Relaxed point defects in AsSbMg2Li2 (I-42d)

Each is one defect in a periodic cell, named by the atoms that it adds and removes. Nearby atoms may have rearranged, and its site needn't be the most stable one. Unless it was free, the lattice is the bulk crystal's, which may come from another functional.

One interstitial H atom (As10HLi20Mg20Sb10, charge +1), loosely relaxed in r2SCAN+rVV10:
61
Lattice="9.5914 3.1971 -6.3549 -3.1971 9.5914 -6.3549 9.5914 3.1971 6.3549" pbc="T T T"
As 6.416 9.554 -9.498
Sb 9.578 12.796 -9.529
Mg 4.801 8.101 -7.929
Li 8.017 8.061 -7.934
Mg 1.617 11.059 -7.938
Li 4.803 11.112 -7.911
Mg 7.998 11.069 -7.922
Li 11.194 11.128 -7.945
H -1.761 9.556 -6.494
As 3.202 9.585 -6.355
As 9.605 9.604 -6.354
Sb 12.798 12.799 -6.357
As 9.48 3.227 -6.288
Sb 6.418 6.384 -6.348
Mg 4.673 4.792 -4.767
Mg 1.725 8.003 -4.764
Li 4.716 7.975 -4.775
Mg 8.133 8.017 -4.779
Li 11.127 8.032 -4.769
Li 14.45 11.148 -4.771
Li 1.668 11.177 -4.771
Mg 4.662 11.197 -4.782
Li 8.059 11.192 -4.802
Mg 11.075 11.199 -4.765
Li -1.641 7.905 -4.663
Mg 14.481 14.261 -4.651
Li 8.04 4.908 -4.649
Mg 11.092 4.914 -4.646
Sb 6.411 3.194 -3.179
As 3.198 6.396 -3.184
Sb 6.374 9.579 -3.202
Sb 12.79 9.593 -3.172
As 9.592 12.797 -3.181
As 9.575 6.439 -3.138
Li 1.654 1.603 -1.683
Mg 17.546 7.952 -1.692
Li 4.773 11.216 -1.652
Mg 8.072 11.196 -1.726
Mg 1.606 4.938 -1.589
Li 4.793 4.856 -1.59
Mg 7.991 4.919 -1.565
Li 11.188 4.872 -1.554
Mg 14.38 4.933 -1.584
Mg 4.787 7.853 -1.587
Li 7.969 7.918 -1.578
Mg 11.193 7.888 -1.572
Li 14.379 7.924 -1.581
Li 11.211 11.257 -1.578
Sb 3.186 3.185 0.002
Sb 9.592 3.198 0.002
As 6.382 6.384 0
As 12.789 6.403 0
Sb 9.573 9.606 0.008
Mg 4.915 4.788 1.591
Li 7.926 4.792 1.564
Mg 11.319 4.798 1.566
Li 14.32 4.81 1.578
Mg 7.854 7.973 1.577
Li 11.271 8.006 1.582
As 6.395 3.195 3.176
Sb 9.609 6.413 3.151

One interstitial H atom (As24HLi48Mg48Sb24, charge -1), relaxed in r2SCAN+rVV10:
145
Lattice="-9.5914 -9.5914 -6.3549 9.5914 -9.5914 -6.3549 6.3943 -6.3943 12.7098" pbc="T T T"
Mg 1.259 -17.823 -10.971
Li -1.48 -17.688 -11.031
H -0.059 -19.122 -10.036
As -0.009 -15.934 -9.492
Mg -1.583 -17.488 -7.975
Li 1.591 -17.53 -7.95
Li -1.6 -14.462 -7.925
Mg 1.602 -14.511 -7.925
Li 4.827 -14.415 -7.905
As 3.206 -15.978 -6.338
Sb 0 -12.787 -6.332
Sb 6.453 -12.726 -6.283
As -3.194 -9.592 -6.345
As 3.19 -9.595 -6.348
Li 1.66 -20.786 -4.763
Mg 4.664 -20.776 -4.766
Mg 1.731 -17.586 -4.759
Li 4.73 -17.578 -4.752
Li -4.732 -14.391 -4.759
Mg -1.731 -14.396 -4.758
Li 1.674 -14.393 -4.751
Mg 4.694 -14.365 -4.771
Mg -4.656 -11.195 -4.752
Li -1.661 -11.191 -4.75
Li 1.658 -7.995 -4.754
Mg 4.649 -7.993 -4.751
Li 8.073 -14.338 -4.734
Mg 1.731 -11.189 -4.749
Li 4.738 -11.188 -4.746
Li -4.743 -7.998 -4.743
Mg -1.736 -7.991 -4.75
Mg 8.325 -10.943 -4.613
As 3.196 -19.187 -3.167
Sb -0.001 -15.992 -3.167
Sb 6.395 -15.983 -3.167
As -3.189 -12.8 -3.162
As 3.189 -12.8 -3.163
Sb -0.002 -9.588 -3.16
As -3.189 -6.379 -3.161
As 3.187 -6.386 -3.162
As 9.603 -12.824 -3.145
Sb -6.327 -9.6 -3.144
Sb 6.304 -9.589 -3.137
Mg 1.608 -20.671 -1.572
Li 4.796 -20.726 -1.575
Li 1.6 -17.661 -1.583
Mg 4.801 -17.721 -1.582
Li 7.985 -17.663 -1.573
Mg -4.802 -14.257 -1.576
Li -1.598 -14.327 -1.578
Mg 1.596 -14.263 -1.578
Li 4.796 -14.329 -1.583
Mg 7.996 -14.264 -1.575
Li -4.787 -11.263 -1.569
Mg -1.601 -11.319 -1.573
Li 1.594 -11.259 -1.572
Mg 4.767 -11.33 -1.564
Mg 11.177 -11.296 -1.612
Li 7.99 -11.243 -1.592
Li -1.597 -7.911 -1.573
Mg 1.594 -7.858 -1.569
Li 4.78 -7.918 -1.565
Mg -4.781 -7.846 -1.575
Mg -1.612 -4.895 -1.552
Li 1.59 -4.856 -1.577
Mg 4.792 -4.921 -1.566
As 6.39 -19.191 0.014
Sb 3.202 -15.992 0.004
Sb 9.585 -15.997 0.012
As -0.001 -12.79 0.013
As 6.386 -12.795 0.017
As 12.783 -12.787 0.009
Sb -3.191 -9.581 0.014
Sb 3.183 -9.592 0.029
Sb 9.592 -9.593 0.019
As -0.001 -6.389 0.018
As 6.395 -6.401 0.012
Sb 3.188 -3.186 0.011
Mg 4.923 -20.793 1.611
Li 7.913 -20.83 1.626
Li -1.533 -17.592 1.588
Mg 1.474 -17.587 1.592
Li 4.86 -17.594 1.599
Mg 7.864 -17.603 1.604
Li 11.247 -17.593 1.604
Mg -1.473 -14.389 1.601
Li 1.537 -14.394 1.597
Mg 4.92 -14.393 1.603
Li 7.923 -14.398 1.6
Mg 11.315 -14.393 1.59
Li -1.537 -11.18 1.604
Mg 1.461 -11.192 1.617
Li 4.856 -11.196 1.608
Mg 7.864 -11.195 1.598
Mg -1.467 -7.986 1.608
Li 1.526 -7.994 1.611
Mg 4.927 -7.991 1.601
Li 7.927 -7.997 1.586
Mg 1.47 -4.789 1.608
Li 1.513 -1.536 1.631
Sb 3.191 -19.183 3.191
Sb 9.598 -19.186 3.197
As 0.022 -15.983 3.159
As 6.391 -15.996 3.187
As 12.766 -15.991 3.165
Sb -3.196 -12.769 3.167
Sb 3.188 -12.797 3.197
Sb 9.588 -12.796 3.185
As -0.007 -9.599 3.203
As 6.391 -9.599 3.189
Sb 3.197 -6.399 3.193
Mg -1.591 -17.467 4.71
Mg 14.383 -14.518 4.723
Li 1.597 -17.512 4.775
Mg 4.794 -17.461 4.781
Li 7.998 -17.525 4.78
Mg 11.213 -17.473 4.795
Li -1.614 -14.463 4.768
Mg 1.572 -14.507 4.798
Li 4.788 -14.463 4.778
Mg 7.99 -14.527 4.773
Li 11.189 -14.465 4.777
Li 1.564 -11.162 4.812
Mg -1.591 -11.091 4.805
Mg 4.784 -11.065 4.778
Li 7.991 -11.132 4.773
Mg 1.596 -8.135 4.78
Li 4.79 -8.067 4.778
Mg 7.992 -8.13 4.772
Li 1.596 -4.725 4.782
Sb -0.059 -12.85 6.423
Sb 6.39 -12.799 6.357
Sb 12.801 -12.813 6.375
As 3.187 -9.604 6.368
As 9.593 -9.599 6.359
Sb 6.391 -6.4 6.363
Mg 1.698 -11.218 7.948
Mg 8.118 -11.201 7.945
Li 4.724 -4.793 7.945
Li 4.718 -11.199 7.955
Li 11.127 -11.199 7.955
Mg 4.657 -7.999 7.955
Sb 6.387 -9.617 9.517
Li 4.811 -7.925 11.124
As 6.402 -6.404 12.499

One interstitial H atom (As24HLi48Mg48Sb24, atomic moments summing to 0.4 μB), relaxed in r2SCAN+rVV10:
145
Lattice="-9.5914 -9.5914 -6.3549 9.5914 -9.5914 -6.3549 6.3943 -6.3943 12.7098" pbc="T T T"
Li -1.514 -17.625 -11.078
Mg 1.421 -17.619 -11.082
As -0.003 -15.959 -9.521
Mg -1.599 -17.454 -7.951
Li 1.598 -17.514 -7.946
Mg 1.602 -14.506 -7.94
Li -1.602 -14.447 -7.94
Li 4.802 -14.442 -7.939
Sb 0.001 -19.18 -6.357
As 3.199 -15.98 -6.355
Sb -0.001 -12.784 -6.352
Sb 6.41 -12.768 -6.343
Li 1.661 -20.782 -4.772
Mg 4.662 -20.779 -4.776
Mg 1.726 -17.585 -4.772
Li 4.728 -17.583 -4.769
Li -4.731 -14.388 -4.769
Mg -1.73 -14.387 -4.771
Li 1.663 -14.387 -4.767
Mg 4.672 -14.38 -4.77
Li 8.059 -14.378 -4.765
Mg -4.663 -11.186 -4.768
Li -1.665 -11.188 -4.767
Mg 1.724 -11.187 -4.766
Li 4.723 -11.189 -4.766
Li -4.733 -7.993 -4.766
Mg -1.731 -7.991 -4.767
Li 1.658 -7.993 -4.767
Mg 4.654 -7.993 -4.766
Mg 8.14 -11.141 -4.729
H 9.462 -9.476 -4.239
As 3.197 -19.186 -3.18
Sb -0.001 -15.985 -3.182
Sb 6.392 -15.986 -3.182
As -3.197 -12.788 -3.181
As 3.192 -12.791 -3.18
As 9.589 -12.792 -3.178
Sb -6.382 -9.592 -3.182
Sb -0.005 -9.588 -3.177
Sb 6.355 -9.589 -3.166
As -3.196 -6.387 -3.177
As 3.191 -6.388 -3.179
Mg 1.601 -20.659 -1.593
Li 4.798 -20.716 -1.592
Li 1.599 -17.653 -1.596
Mg 4.797 -17.714 -1.595
Li 7.989 -17.652 -1.592
Mg -4.8 -14.257 -1.597
Li -1.6 -14.322 -1.596
Mg 1.597 -14.26 -1.594
Li 4.794 -14.325 -1.594
Mg 7.989 -14.259 -1.593
Li -4.797 -11.257 -1.592
Mg -1.602 -11.317 -1.592
Li 1.594 -11.255 -1.591
Mg 4.778 -11.329 -1.58
Li 7.988 -11.254 -1.59
Mg 11.186 -11.314 -1.597
Mg -4.796 -7.858 -1.592
Li -1.602 -7.924 -1.59
Mg 1.594 -7.864 -1.59
Li 4.784 -7.919 -1.582
Mg -1.605 -4.919 -1.582
Li 1.593 -4.865 -1.592
Mg 4.797 -4.924 -1.592
As 6.392 -19.182 -0.004
Sb 3.199 -15.987 -0.008
Sb 9.589 -15.988 -0.008
As -0.002 -12.788 -0.005
As 6.39 -12.791 0
Sb -3.199 -9.59 -0.003
Sb 3.19 -9.59 0.003
As -0.004 -6.393 -0.003
As 6.39 -6.391 -0.001
Sb 3.198 -3.198 -0.003
Mg 4.927 -20.778 1.591
Li 7.923 -20.785 1.593
Li -1.531 -17.587 1.569
Mg 1.477 -17.588 1.576
Li 4.861 -17.585 1.585
Mg 7.863 -17.586 1.586
Li 11.249 -17.587 1.583
Mg -1.471 -14.391 1.574
Li 1.538 -14.386 1.58
Mg 4.922 -14.39 1.586
Li 7.925 -14.39 1.585
Mg 11.312 -14.387 1.577
Li -1.533 -11.187 1.583
Mg 1.466 -11.189 1.589
Li 4.858 -11.191 1.589
Mg 7.864 -11.187 1.582
Mg -1.472 -7.992 1.587
Li 1.527 -7.993 1.588
Mg 4.924 -7.991 1.585
Li 7.925 -7.992 1.581
Mg 1.462 -4.795 1.587
Li 1.513 -1.579 1.598
Sb 3.193 -19.179 3.175
Sb 9.595 -19.179 3.176
As 0.014 -15.982 3.161
As 6.393 -15.986 3.174
As 12.777 -15.988 3.164
Sb -3.194 -12.786 3.164
Sb 3.191 -12.79 3.177
Sb 9.589 -12.791 3.174
As -0.004 -9.594 3.178
As 6.393 -9.593 3.173
Sb 3.193 -6.393 3.171
Mg -1.549 -17.498 4.706
Mg 14.35 -14.488 4.72
Li -1.577 -14.443 4.738
Li 1.609 -17.516 4.763
Mg 4.797 -17.455 4.763
Li 7.99 -17.519 4.764
Mg 11.187 -17.458 4.771
Mg 1.596 -14.51 4.773
Li 4.794 -14.454 4.762
Mg 7.989 -14.517 4.762
Li 11.18 -14.455 4.764
Mg -1.596 -11.066 4.773
Li 1.586 -11.135 4.772
Mg 4.792 -11.061 4.761
Li 7.991 -11.127 4.76
Mg 1.596 -8.124 4.76
Li 4.792 -8.061 4.758
Mg 7.994 -8.125 4.755
Li 1.595 -4.729 4.762
Sb 6.39 -12.789 6.35
As 9.592 -9.595 6.348
Sb 6.394 -6.398 6.345
As 3.195 -3.198 6.35
As 3.199 -15.984 6.351
As 9.584 -15.984 6.351
Sb -0.023 -12.81 6.368
Sb 12.792 -12.794 6.358
As 3.19 -9.595 6.351
Mg 1.715 -11.199 7.939
Li 4.722 -11.194 7.936
Mg 8.123 -11.196 7.933
Li 11.124 -11.191 7.942
Mg 4.662 -7.99 7.929
Li 4.727 -4.797 7.927
Sb 6.385 -9.595 9.517
Li 4.769 -7.944 11.093
As 6.399 -6.408 12.565
